Relaxed point defects in Ba2ZnSe3 (Pnma)

Each is one defect in a periodic cell, named by the atoms that it adds and removes. Nearby atoms may have rearranged, and its site needn't be the most stable one. Unless it was free, the lattice is the bulk crystal's, which may come from another functional.

One Zn vacancy (Ba24Se36Zn11), relaxed in r2SCAN+rVV10:
71
Lattice="-9.1106 -4.4007 0 -18.2213 4.4007 0 0 -4.4007 -17.6411" pbc="T T T"
Ba -11.439 -7.636 -16.851
Ba -11.336 -3.346 -16.882
Ba -20.688 -3.31 -16.841
Se -17.104 -3.314 -16.39
Se -7.973 -3.296 -16.381
Se -4.502 -5.257 -15.918
Se -13.591 -1.365 -15.93
Se -13.729 -5.496 -15.838
Se -25.613 -3.301 -15.811
Zn -14.882 -3.324 -15.292
Zn -5.754 -3.268 -15.277
Ba -17.506 -5.499 -13.927
Ba -17.595 -1.234 -13.879
Ba -8.453 -5.37 -13.842
Se -19.963 -3.351 -13.662
Se -24.502 -3.307 -13.659
Se -10.822 -3.268 -13.61
Se -1.646 -3.28 -13.639
Se -15.384 -3.327 -12.818
Se -6.252 -3.273 -12.809
Ba -22.09 -1.06 -12.743
Ba -13.029 -1.138 -12.735
Ba -12.957 -5.496 -12.563
Zn -19.578 -3.329 -11.246
Zn -10.404 -3.261 -11.196
Zn -1.28 -3.308 -11.215
Se -9.18 -5.502 -10.598
Se -18.33 -1.126 -10.619
Se -9.224 -1.07 -10.603
Se -21.827 -3.296 -10.224
Se -12.562 -3.298 -10.071
Se -3.439 -3.309 -10.086
Ba -15.971 -3.31 -9.591
Ba -6.856 -3.286 -9.584
Ba -16.047 1.097 -9.525
Ba -20.56 -1.128 -8.083
Ba -11.44 -1.076 -8.084
Ba -11.407 -5.5 -8.037
Se -23.948 -1.109 -7.569
Se -14.834 -1.093 -7.571
Se -5.703 -1.096 -7.561
Se -18.191 -3.302 -7.033
Se -9.066 -3.293 -7.024
Se -18.198 1.095 -7.009
Zn -26.1 -1.095 -6.392
Zn -17.003 -1.108 -6.419
Zn -7.871 -1.096 -6.406
Ba -14.39 -3.297 -5.071
Ba -5.286 -3.295 -5.067
Ba -14.394 1.095 -5.062
Se -21.098 -1.093 -4.833
Se -11.97 -1.107 -4.834
Se -2.869 -1.095 -4.785
Se -25.641 -1.109 -3.969
Se -16.555 -1.101 -4.005
Se -7.419 -1.088 -3.983
Ba -9.806 -3.306 -3.737
Ba -18.95 1.109 -3.693
Ba -9.833 1.101 -3.734
Zn -21.497 -1.119 -2.4
Zn -12.363 -1.12 -2.399
Zn -3.243 -1.054 -2.347
Se -13.591 -3.277 -1.815
Se -22.698 1.114 -1.822
Se -13.565 1.067 -1.828
Se -10.156 -1.143 -1.267
Se -19.359 -1.079 -1.238
Se -19.305 3.332 -1.163
Ba -15.942 -1.096 -0.768
Ba -6.693 -1.087 -0.664
Ba -15.792 3.279 -0.646
